Relaxed point defects in Sn2CPO6 (P21/c)

Each is one defect in a periodic cell, named by the atoms that it adds and removes. Nearby atoms may have rearranged, and its site needn't be the most stable one. Unless it was free, the lattice is the bulk crystal's, which may come from another functional.

One Sn vacancy (C16O96P16Sn31, charge -2), loosely relaxed in r2SCAN:
159
Lattice="9.5046 -5.8989 -0.1027 9.5046 5.8989 -0.1027 2.6075 0 22.0721" pbc="T T T"
O 16.648 -1.319 0.222
O 11.549 4.628 0.177
C 11.361 -2.499 0.288
O 7.171 -1.306 0.316
O 11.87 -1.305 0.268
C 11.345 3.398 0.321
C 6.82 -2.506 0.407
C 6.743 3.385 0.375
O 10.437 -2.866 1.008
O 10.533 2.896 1.147
O 5.836 2.97 1.146
O 5.967 -2.956 1.223
Sn 10.457 0.6 1.412
Sn 15.281 0.666 1.37
Sn 5.525 0.726 1.643
O 3.115 0.932 2.382
O 12.275 0.917 2.405
O 17.098 0.898 2.356
O 7.498 1.038 2.478
O 9.609 1.816 3.542
O 14.322 1.835 3.452
O 9.579 -4.129 3.729
P 3.409 1.525 3.727
P 12.804 1.562 3.688
O 4.968 1.867 3.695
P 8.069 -4.392 3.784
Sn 10.325 -2.164 3.784
P 8.092 1.58 3.774
Sn 10.291 3.903 3.848
Sn 5.558 -2.053 3.935
Sn 15.132 -1.998 3.908
O 12.243 -3.025 3.966
O 12.188 2.93 3.992
O 7.4 -3.031 4.075
O 7.517 2.955 4.177
O 17.249 0.491 4.804
O 3.151 0.522 4.886
O 7.871 0.547 4.894
O 12.621 0.576 4.851
O 5.301 -2.35 6.039
O 10.145 -2.312 5.963
O 14.865 -2.287 5.994
O 10.096 3.538 5.992
O 5.752 0.023 6.85
O 10.483 0.064 6.837
Sn 17.172 0.959 6.835
O 0.978 0.028 6.876
O 15.242 0.082 6.867
Sn 2.874 0.989 6.899
Sn 7.658 0.963 6.929
Sn 12.379 1.002 6.889
P 9.903 -1.336 7.095
P 14.637 -1.301 7.134
P 9.889 4.55 7.107
P 5.127 -1.339 7.168
O 8.373 -1.089 7.349
O 17.874 -1.082 7.278
O 3.616 -1.049 7.445
O 13.114 -1.042 7.364
O 10.424 -1.94 8.416
O 15.165 -1.926 8.436
O 10.438 3.98 8.429
O 5.679 -1.947 8.47
Sn 7.537 -2.208 9.396
Sn 12.246 -2.184 9.395
Sn 7.532 3.684 9.434
Sn 12.277 3.751 9.382
O 7.344 0.056 9.737
O 12.052 0.089 9.7
O 16.862 0.056 9.659
O 2.552 0.112 9.801
C 15.948 0.486 10.417
C 11.147 -5.364 10.466
O 10.755 -4.175 10.54
C 6.444 0.488 10.511
C 11.15 0.526 10.469
O 10.772 1.72 10.545
O 15.557 1.676 10.482
O 6.064 1.681 10.591
O 10.835 -1.678 11.323
O 15.646 -1.714 11.287
O 10.854 4.229 11.325
O 6.131 -1.715 11.372
C 5.756 -0.522 11.448
C 10.459 -0.484 11.404
C 15.258 -0.524 11.353
C 10.466 5.418 11.403
O 14.348 -0.088 12.113
O 19.068 -0.05 12.072
O 4.857 -0.079 12.22
O 9.562 -0.047 12.178
Sn 14.15 -3.704 12.4
Sn 14.149 2.19 12.389
Sn 9.371 -3.677 12.479
Sn 9.386 2.229 12.475
O 11.216 -3.934 13.424
O 15.974 1.939 13.373
O 11.226 1.965 13.426
O 6.468 1.966 13.489
O 18.027 1.084 14.448
O 8.525 1.095 14.543
O 13.282 1.075 14.47
O 3.772 1.077 14.558
P 11.765 -4.533 14.73
P 11.768 1.357 14.731
P 16.505 1.353 14.694
P 7.007 1.367 14.8
Sn 18.753 -0.951 14.901
O 20.651 -0.001 14.946
Sn 4.5 -0.961 15.014
Sn 13.998 -0.963 14.951
Sn 9.245 -0.938 15.01
O 11.153 -0.014 15.04
O 15.902 -0.024 15.008
O 6.395 -0.008 15.105
O 16.291 2.362 15.813
O 11.585 -3.524 15.857
O 6.802 2.368 15.929
O 11.572 2.358 15.864
O 18.541 -0.538 16.95
O 4.231 -0.547 17.048
O 9.062 -0.494 17.047
O 13.776 -0.523 16.993
O 9.476 -2.874 17.826
O 14.221 -2.886 17.8
O 9.456 2.98 17.83
O 14.206 3.003 17.793
Sn 16.108 2.085 17.94
Sn 11.345 -3.844 17.976
Sn 6.595 2.042 18.05
Sn 11.334 2.025 17.968
P 18.333 -1.559 18.082
P 13.576 -1.533 18.136
P 13.547 4.353 18.097
P 8.81 -1.527 18.166
O 7.3 -1.815 18.304
O 12.064 -1.832 18.336
O 16.822 -1.847 18.285
O 12.038 4.044 18.309
O 18.87 -0.964 19.383
O 14.096 -0.913 19.432
O 4.532 -0.89 19.486
O 9.306 -0.931 19.486
Sn 15.83 -0.765 20.618
Sn 11.066 -0.69 20.569
Sn 11.151 5.178 20.576
O 10.88 -3.029 20.657
O 15.635 -3.022 20.692
O 10.956 2.869 20.738
O 15.591 2.928 20.715
Sn 6.099 -0.517 20.803
C 14.65 -3.483 21.371
O 4.718 1.249 21.399
C 10.078 -3.499 21.504
O 9.656 1.208 21.506
O 19.243 1.192 21.518
C 10.041 2.396 21.48
C 14.734 2.43 21.484
O 14.439 1.206 21.587

One C vacancy (C15O96P16Sn32, charge -2), loosely relaxed in r2SCAN:
159
Lattice="9.5046 -5.8989 -0.1027 9.5046 5.8989 -0.1027 2.6075 0 22.0721" pbc="T T T"
O 11.38 -2.779 0.24
O 16.495 -1.403 0.154
O 2.332 -1.172 0.307
O 13.116 -0.373 0.34
C 11.418 3.513 0.284
C 6.485 -2.676 0.38
O 6.999 -1.516 0.391
C 6.728 3.275 0.419
Sn 10.651 -4.969 1.053
O 5.513 -3.059 1.074
Sn 11.256 0.073 1.079
O 10.609 3.057 1.097
O 5.923 2.822 1.271
Sn 14.953 0.46 1.465
Sn 5.747 0.556 1.557
O 17.132 1.227 2.249
O 12.556 1.159 2.419
O 7.58 0.835 2.521
O 2.778 0.995 2.469
O 9.674 -3.957 3.606
O 4.824 1.766 3.627
P 8.144 -4.25 3.697
O 9.588 1.789 3.685
P 8.095 1.472 3.817
P 3.286 1.568 3.79
P 12.868 1.687 3.819
Sn 10.23 3.825 3.843
Sn 15.05 -2.118 3.899
O 14.392 1.944 3.852
O 12.236 -2.936 4.016
Sn 5.67 -1.985 4.044
Sn 10.316 -1.967 3.98
O 7.403 2.815 4.139
O 12.174 3.016 4.115
O 7.541 -2.909 4.213
O 17.402 0.555 4.671
O 3.013 0.57 4.924
O 12.503 0.608 4.859
O 7.844 0.462 4.962
O 14.778 -2.425 6.011
O 10.072 3.58 6.007
O 10.128 -2.311 6.075
O 5.411 -2.213 6.138
O 15.22 -0.004 6.654
Sn 17.113 0.981 6.697
O 0.942 0.07 6.922
O 10.471 0.069 6.907
Sn 12.377 0.994 6.914
O 5.727 0.154 7.009
Sn 2.829 1.02 6.967
Sn 7.675 0.997 6.975
P 14.608 -1.345 7.076
P 9.854 4.584 7.12
P 9.877 -1.314 7.203
P 5.129 -1.233 7.266
O 17.835 -1.052 7.266
O 8.354 -1.064 7.433
O 13.097 -1.049 7.352
O 3.597 -1.001 7.46
O 15.171 -1.864 8.41
O 10.391 4.009 8.445
O 10.409 -1.912 8.513
O 5.626 -1.846 8.588
Sn 12.264 -2.168 9.439
Sn 7.53 3.75 9.415
Sn 12.23 3.746 9.397
Sn 7.481 -2.209 9.482
O 12.06 0.098 9.729
O 16.83 0.106 9.659
O 2.539 0.113 9.812
O 7.371 0.062 9.817
C 15.903 0.512 10.412
C 11.137 -5.355 10.475
C 6.437 0.494 10.549
C 11.149 0.527 10.493
O 15.487 1.696 10.478
O 10.757 -4.162 10.552
O 6.04 1.683 10.6
O 10.749 1.714 10.557
O 15.636 -1.696 11.279
C 15.222 -0.514 11.34
O 10.819 4.238 11.33
O 6.121 -1.706 11.419
O 10.871 -1.675 11.371
C 10.474 -0.487 11.435
C 10.44 5.431 11.403
C 5.726 -0.517 11.47
O 14.292 -0.099 12.089
O 19.039 -0.03 12.065
O 4.793 -0.084 12.204
O 9.564 -0.061 12.201
Sn 14.141 -3.709 12.394
Sn 14.105 2.163 12.404
Sn 9.36 -3.658 12.47
Sn 9.354 2.206 12.495
O 15.95 1.859 13.329
O 11.202 -3.915 13.417
O 11.202 1.962 13.447
O 6.456 1.891 13.469
O 18.007 1.076 14.439
O 3.751 1.07 14.55
O 13.273 1.052 14.463
O 8.492 1.047 14.57
P 11.741 -4.555 14.706
P 11.763 1.348 14.741
P 16.488 1.364 14.682
Sn 18.728 -0.962 14.835
P 6.963 1.287 14.792
O 20.63 -0.038 14.864
Sn 4.432 -0.983 15.027
Sn 9.251 -0.973 15.014
Sn 13.998 -0.975 14.996
O 6.364 -0.097 15.076
O 11.141 -0.019 15.051
O 15.878 0.016 15.1
O 16.289 2.449 15.731
O 11.537 -3.585 15.865
O 6.706 2.273 15.921
O 11.605 2.349 15.878
O 18.652 -0.626 16.896
O 13.63 -0.579 17.025
O 4.111 -0.461 17.043
O 9.131 -0.553 17.064
O 14.193 3.116 17.73
O 9.421 -2.961 17.824
O 14.157 -2.916 17.825
O 9.52 2.871 17.767
Sn 16.062 2.121 17.869
Sn 11.285 -3.958 17.959
O 16.839 -1.951 18.045
P 18.354 -1.684 17.973
Sn 6.509 2.006 18.039
Sn 11.425 1.989 17.989
P 13.525 4.445 18.114
P 8.845 -1.577 18.175
P 13.476 -1.584 18.187
O 7.319 -1.788 18.319
O 11.972 -1.949 18.403
O 12.041 4.07 18.414
O 18.798 -1.113 19.323
O 9.371 -1.023 19.5
O 13.957 -0.947 19.478
O 4.585 -0.778 19.464
Sn 15.939 -0.574 20.335
O 15.522 3.001 20.528
Sn 6.362 -0.609 20.608
Sn 10.999 5.077 20.551
O 15.635 -2.79 20.72
Sn 11.108 -1.009 20.678
O 10.872 2.772 20.727
O 10.711 -3.261 20.769
O 14.142 1.399 21.222
C 14.608 2.562 21.284
O 18.822 1.042 21.392
C 9.753 -3.682 21.49
C 14.794 -3.352 21.495
O 5.208 1.228 21.58
C 10.058 2.285 21.56
O 9.77 1.071 21.697

One C vacancy (C15O96P16Sn32, charge -1, atomic moments summing to 0.9 μB), loosely relaxed in r2SCAN:
159
Lattice="9.5046 -5.8989 -0.1027 9.5046 5.8989 -0.1027 2.6075 0 22.0721" pbc="T T T"
O 16.476 -1.394 0.229
O 11.568 -2.665 0.279
O 2.37 -1.125 0.307
C 11.507 3.541 0.309
O 6.877 -1.55 0.447
O 13.441 -0.288 0.356
C 6.429 -2.722 0.472
C 6.682 3.286 0.458
Sn 10.717 -5.011 1.009
Sn 11.495 0.027 1.074
O 10.715 3.066 1.125
O 5.501 -3.166 1.213
O 5.846 2.826 1.277
Sn 15.077 0.459 1.431
Sn 5.699 0.562 1.581
O 17.063 1.12 2.208
O 12.78 1.132 2.384
O 7.565 0.859 2.482
O 2.802 0.983 2.458
O 9.614 -4.045 3.517
O 4.806 1.821 3.621
O 9.58 1.798 3.647
P 8.091 -4.298 3.664
Sn 15.057 -2.083 3.841
P 8.082 1.506 3.773
P 3.27 1.581 3.787
P 12.942 1.672 3.823
Sn 10.264 3.822 3.812
Sn 10.232 -2.028 3.931
O 14.456 1.941 3.944
O 12.175 -2.94 3.993
O 12.204 2.994 4.022
O 7.521 -2.92 4.083
Sn 5.639 -1.958 4.072
O 7.403 2.871 4.05
O 17.312 0.544 4.647
O 12.511 0.58 4.817
O 7.795 0.524 4.932
O 3.029 0.572 4.914
O 14.782 -2.371 5.921
O 10.055 -2.351 6.014
O 10.081 3.564 5.97
O 5.456 -2.192 6.162
O 15.209 0.011 6.688
Sn 17.11 0.967 6.707
O 10.463 0.025 6.835
O 0.937 0.057 6.891
Sn 12.355 0.969 6.881
P 14.6 -1.349 7.044
O 5.725 0.184 7.026
Sn 2.816 1.012 6.96
Sn 7.682 0.997 6.968
P 9.848 -1.346 7.147
P 9.854 4.568 7.084
O 17.831 -1.073 7.221
P 5.139 -1.208 7.281
O 13.087 -1.071 7.317
O 8.335 -1.069 7.4
O 3.601 -0.995 7.446
O 15.164 -1.942 8.343
O 10.394 -1.957 8.446
O 10.384 3.989 8.411
O 5.619 -1.82 8.608
Sn 12.232 -2.185 9.407
Sn 7.513 3.736 9.396
Sn 12.213 3.739 9.384
Sn 7.475 -2.201 9.488
O 16.778 0.097 9.611
O 12.011 0.09 9.678
O 2.506 0.108 9.793
O 7.37 0.072 9.809
C 15.875 0.512 10.39
C 11.115 -5.36 10.467
C 6.439 0.501 10.546
C 11.124 0.525 10.465
O 10.743 1.717 10.547
O 15.482 1.702 10.477
O 10.739 -4.165 10.551
O 6.038 1.689 10.598
O 10.827 -1.679 11.327
O 15.599 -1.696 11.25
C 15.197 -0.511 11.324
O 10.799 4.234 11.32
O 6.133 -1.7 11.42
C 10.453 -0.484 11.414
C 10.426 5.428 11.403
C 5.737 -0.51 11.474
O 14.283 -0.091 12.09
O 19.037 -0.03 12.078
O 4.813 -0.077 12.217
O 9.571 -0.05 12.206
Sn 14.135 -3.695 12.376
Sn 14.104 2.173 12.405
Sn 9.354 -3.65 12.461
Sn 9.355 2.224 12.48
O 15.939 1.846 13.346
O 11.182 -3.894 13.435
O 6.435 1.93 13.485
O 11.189 2.004 13.467
O 13.257 1.066 14.469
O 17.988 1.081 14.503
O 3.73 1.082 14.562
O 8.473 1.059 14.568
P 11.723 -4.536 14.72
P 11.747 1.36 14.745
P 16.468 1.375 14.711
Sn 18.713 -0.956 14.845
P 6.951 1.323 14.8
O 20.607 -0.014 14.892
Sn 4.414 -0.96 15.041
Sn 9.233 -0.962 14.992
Sn 13.972 -0.967 15.012
O 11.123 -0.012 15.027
O 6.335 -0.048 15.111
O 15.845 0.044 15.163
O 16.26 2.485 15.739
O 11.529 -3.565 15.885
O 6.725 2.321 15.932
O 11.585 2.333 15.909
O 18.65 -0.662 16.922
O 13.581 -0.599 17.054
O 4.081 -0.491 17.081
O 9.141 -0.546 17.057
O 9.409 -2.954 17.84
O 14.139 -2.927 17.835
O 9.494 2.832 17.82
O 14.169 3.089 17.787
Sn 16.063 2.135 17.854
Sn 11.269 -3.963 17.956
P 18.357 -1.709 18.003
Sn 11.401 1.944 17.997
Sn 6.497 1.987 18.025
O 16.832 -1.956 18.116
P 8.836 -1.563 18.165
P 13.475 -1.594 18.223
P 13.508 4.424 18.153
O 7.306 -1.765 18.305
O 11.975 -1.956 18.501
O 12.023 4.051 18.482
O 18.807 -1.13 19.357
O 9.36 -1.007 19.497
O 14.006 -0.965 19.503
O 4.572 -0.808 19.507
Sn 16.056 -0.573 20.222
Sn 11.072 5.005 20.515
Sn 6.391 -0.552 20.564
O 15.659 3.032 20.592
O 15.781 -2.747 20.727
Sn 11.083 -1.042 20.666
O 10.575 -3.302 20.791
O 10.859 2.768 20.782
O 14.311 1.404 21.287
C 14.746 2.584 21.339
C 14.912 -3.272 21.508
O 18.771 0.991 21.539
C 9.679 -3.718 21.575
O 5.242 1.313 21.556
C 10.02 2.292 21.602
O 9.717 1.082 21.723

One P vacancy (C16O96P15Sn32, charge -1), loosely relaxed in r2SCAN:
159
Lattice="9.5046 -5.8989 -0.1027 9.5046 5.8989 -0.1027 2.6075 0 22.0721" pbc="T T T"
C 11.646 -2.627 0.236
O 12.008 -1.431 0.171
O 16.683 -1.121 0.161
O 2.358 -1.328 0.323
C 11.462 3.369 0.357
C 6.88 3.548 0.387
C 6.706 -2.374 0.485
O 7.287 -1.278 0.583
O 10.751 -3.058 1.019
O 5.997 3.077 1.133
Sn 5.937 0.561 1.223
O 10.597 2.984 1.17
O 5.869 -2.86 1.317
Sn 15.216 0.749 1.308
Sn 10.412 0.636 1.533
Sn 10.456 -5.202 1.564
O 17.039 0.949 2.333
O 12.3 1.011 2.414
O 2.823 0.961 2.548
O 7.746 0.951 2.45
O 9.6 -4.071 3.452
O 14.378 1.824 3.506
O 9.703 1.839 3.626
P 8.074 -4.34 3.733
P 12.863 1.565 3.729
O 4.852 1.869 3.713
P 8.164 1.552 3.778
Sn 15.122 -2.06 3.866
Sn 10.33 -2.027 3.925
P 3.352 1.566 3.86
Sn 5.569 -2.015 3.987
Sn 10.377 3.876 3.991
O 7.488 -2.97 4.072
O 12.178 -2.986 4.078
O 7.529 2.916 4.09
O 12.268 2.938 4.092
O 12.634 0.536 4.842
O 17.42 0.557 4.775
O 7.924 0.545 4.913
O 3.105 0.536 4.976
O 10.059 -2.381 5.982
O 14.905 -2.368 5.971
O 5.37 -2.419 6.092
O 10.144 3.525 6.058
O 10.536 -0.021 6.799
O 15.285 0.015 6.774
O 5.77 -0.028 6.868
Sn 12.43 0.934 6.909
Sn 17.184 0.955 6.853
O 1.036 0.012 6.955
Sn 2.952 0.925 7.034
Sn 7.651 0.94 6.966
P 9.897 -1.375 7.127
P 14.682 -1.361 7.094
P 5.158 -1.397 7.205
P 9.92 4.546 7.176
O 13.16 -1.098 7.331
O 17.905 -1.08 7.286
O 3.641 -1.115 7.445
O 8.392 -1.082 7.4
O 10.456 -2 8.411
O 15.209 -1.949 8.412
O 5.691 -1.973 8.526
O 10.437 3.95 8.492
Sn 12.278 -2.236 9.401
Sn 7.51 -2.223 9.51
Sn 7.527 3.679 9.496
Sn 12.268 3.667 9.466
O 16.848 0.067 9.637
O 7.322 0.061 9.749
O 12.072 0.051 9.674
O 2.592 0.047 9.811
C 11.169 -5.408 10.442
C 11.175 0.489 10.447
C 15.946 0.504 10.406
O 10.769 -4.22 10.47
C 6.419 0.502 10.514
O 10.801 1.684 10.535
O 15.557 1.694 10.479
O 6.037 1.696 10.582
O 10.856 -1.717 11.3
O 15.666 -1.695 11.285
C 15.264 -0.506 11.346
O 10.87 4.2 11.341
O 6.118 -1.698 11.381
C 10.475 -0.522 11.371
C 10.472 5.391 11.388
C 5.728 -0.506 11.452
O 19.056 -0.072 12.031
O 9.564 -0.09 12.13
O 14.35 -0.084 12.106
O 4.821 -0.076 12.216
Sn 9.387 -3.681 12.41
Sn 14.178 -3.699 12.438
Sn 14.142 2.177 12.435
Sn 9.393 2.168 12.486
O 11.247 -4.01 13.313
O 6.537 1.843 13.436
O 11.241 1.907 13.415
O 15.99 1.917 13.357
O 8.569 0.961 14.549
O 13.312 1.071 14.464
O 18.056 1.163 14.489
O 3.778 1.092 14.566
P 11.758 -4.524 14.669
P 11.787 1.306 14.722
P 16.537 1.475 14.729
P 7.057 1.267 14.766
Sn 9.367 -1.136 14.885
Sn 18.73 -0.901 14.855
Sn 4.482 -0.951 15.046
Sn 14.112 -0.924 14.99
O 11.203 -0.079 15.019
O 20.643 0.026 14.954
O 6.396 -0.07 15.116
O 15.937 0.136 15.184
O 11.532 -3.446 15.726
O 16.334 2.604 15.729
O 6.854 2.315 15.861
O 11.573 2.299 15.857
O 18.578 -0.658 16.934
O 9.296 -1.15 16.98
O 13.728 -0.552 17.009
O 4.279 -0.429 17.092
O 9.188 -2.591 17.353
O 14.153 -2.96 17.65
Sn 10.984 -3.698 17.787
Sn 6.488 1.962 17.924
Sn 16.559 2.5 17.912
O 9.483 2.867 17.871
O 14.379 3.156 17.853
P 18.323 -1.679 18.046
Sn 11.451 1.996 17.977
P 13.475 -1.639 18.07
P 13.575 4.42 18.088
O 11.972 -1.909 18.221
O 16.796 -1.943 18.208
O 12.076 4.071 18.245
O 7.231 -1.46 18.941
O 14.012 -1.14 19.419
O 18.781 -1.073 19.382
Sn 9.126 -0.564 19.389
O 4.43 -0.794 19.558
O 9.785 -2.692 20.214
Sn 15.857 -0.812 20.305
Sn 11.051 5.318 20.444
O 15.819 -3.116 20.563
Sn 6.134 -0.891 20.585
O 15.631 2.838 20.731
O 11.154 3.061 20.796
O 7.832 -0.172 21.168
C 14.975 -3.616 21.349
C 9.572 -3.245 21.322
O 19.03 1.402 21.418
O 5.161 1.062 21.533
C 14.743 2.353 21.504
O 14.403 1.162 21.583
C 10.312 2.565 21.606
O 10.108 1.341 21.772

One P vacancy (C16O96P15Sn32, charge -3), loosely relaxed in r2SCAN:
159
Lattice="9.5046 -5.8989 -0.1027 9.5046 5.8989 -0.1027 2.6075 0 22.0721" pbc="T T T"
O 12.033 -1.066 0.159
C 11.73 -2.281 0.269
C 11.825 3.726 0.315
O 16.633 -1.097 0.361
O 2.683 -0.982 0.365
C 6.56 -2.456 0.547
C 6.818 3.587 0.515
O 7.156 -1.363 0.662
Sn 10.725 -5.118 1.144
O 10.876 -2.772 1.057
O 10.954 3.239 1.102
Sn 10.589 0.98 1.235
O 5.904 3.065 1.21
Sn 5.857 0.637 1.265
Sn 15.202 0.594 1.338
O 5.705 -2.931 1.353
O 17.035 0.989 2.288
O 12.299 1.034 2.413
O 7.563 0.912 2.503
O 2.871 1.01 2.476
O 9.623 1.936 3.424
O 9.584 -4.001 3.457
O 14.32 1.838 3.612
P 8.082 -4.309 3.686
P 8.131 1.586 3.739
P 12.799 1.601 3.749
O 4.843 1.877 3.702
P 3.324 1.612 3.81
Sn 10.281 -1.985 3.851
Sn 15.08 -2.042 3.884
Sn 10.319 3.954 3.928
O 7.436 -2.962 4.046
O 12.176 -2.926 3.995
Sn 5.542 -2.034 3.956
O 7.477 2.938 4.068
O 12.187 2.973 4.073
O 17.403 0.568 4.723
O 12.508 0.566 4.844
O 3.03 0.586 4.915
O 8.036 0.617 4.923
O 10.061 -2.347 5.944
O 14.897 -2.391 5.98
O 10.07 3.538 6.004
O 5.399 -2.398 6.076
O 15.259 0.006 6.745
O 5.775 0.004 6.832
Sn 17.154 0.963 6.788
O 1.001 0.004 6.927
O 10.505 -0.011 6.855
Sn 12.396 0.917 6.919
Sn 2.906 0.93 6.989
Sn 7.675 0.954 6.972
P 9.869 -1.385 7.113
P 14.65 -1.363 7.082
P 9.866 4.543 7.139
P 5.145 -1.359 7.164
O 3.622 -1.087 7.337
O 13.126 -1.104 7.275
O 17.861 -1.06 7.264
O 8.362 -1.089 7.366
O 10.403 -2.047 8.392
O 15.156 -1.931 8.415
O 10.392 3.933 8.447
O 5.633 -1.918 8.512
Sn 12.203 -2.286 9.431
Sn 7.428 -2.237 9.518
Sn 12.195 3.582 9.453
Sn 7.444 3.707 9.561
O 12.054 -0.027 9.651
O 7.277 0.072 9.719
O 16.777 0.091 9.667
O 2.564 0.024 9.789
C 11.158 -5.447 10.445
C 11.118 0.439 10.371
C 15.824 0.539 10.373
O 10.743 1.629 10.391
O 15.424 1.722 10.4
O 10.748 -4.261 10.516
C 6.393 0.517 10.503
O 6.015 1.709 10.593
O 10.808 -1.757 11.253
O 15.508 -1.66 11.253
C 10.384 -0.57 11.293
C 15.1 -0.471 11.291
O 10.901 4.153 11.332
O 6.109 -1.691 11.364
C 5.726 -0.499 11.447
C 10.492 5.336 11.39
O 9.417 -0.181 11.994
O 14.151 -0.061 12.013
O 19.086 -0.139 12.056
O 4.841 -0.081 12.242
Sn 9.339 -3.78 12.482
Sn 14.012 -3.735 12.471
Sn 13.976 2.154 12.547
Sn 9.233 2.006 12.59
O 11.148 1.582 13.347
O 15.892 1.791 13.313
O 11.159 -4.008 13.462
O 6.314 2.056 13.573
O 17.962 0.949 14.371
O 13.304 1.113 14.446
O 8.459 1.213 14.435
O 3.721 0.941 14.494
P 16.436 1.233 14.643
P 11.723 -4.689 14.722
P 11.732 1.021 14.66
Sn 18.676 -1.073 14.818
P 6.983 1.383 14.788
Sn 13.796 -1.079 14.906
O 11.51 -0.457 14.912
O 15.823 -0.104 15.035
O 11.092 5.735 14.968
Sn 4.568 -1.028 15.067
O 6.374 0.014 15.096
O 16.299 2.319 15.708
O 11.272 1.921 15.807
O 11.614 -3.753 15.907
O 6.819 2.318 16.005
Sn 9.005 -1.27 16.58
O 18.597 -0.685 16.903
O 13.647 -0.811 16.974
O 4.225 -0.477 17.051
O 9.257 -3.203 17.451
Sn 16.674 2.153 17.797
O 9.434 2.822 17.834
Sn 11.027 -4.061 17.935
O 14.229 -3.114 17.875
Sn 11.241 1.612 17.901
O 14.211 3.1 17.877
P 18.375 -1.693 18.037
O 7.279 -1.632 18.02
Sn 6.615 2.002 18.036
P 13.475 -1.794 18.138
O 9.844 -0.069 18.083
P 13.59 4.436 18.134
O 16.831 -1.917 18.231
O 11.997 -2.164 18.344
O 12.111 4.337 18.553
O 18.883 -1.089 19.349
O 14 -1.113 19.414
O 4.752 -0.71 19.48
Sn 6.736 -0.754 19.696
Sn 10.366 -0.585 20.116
Sn 15.888 -0.58 20.179
O 9.866 -2.833 20.32
Sn 11.263 5.303 20.281
O 15.96 -2.819 20.639
O 15.96 3.201 20.573
O 8.289 -0.233 20.698
O 11.143 3.094 20.946
C 9.466 -3.349 21.398
C 15.085 -3.274 21.426
C 15.098 2.754 21.395
O 18.787 1.312 21.455
O 14.757 1.553 21.491
O 5.278 1.411 21.621
C 10.271 2.636 21.726
O 10.039 1.407 21.886
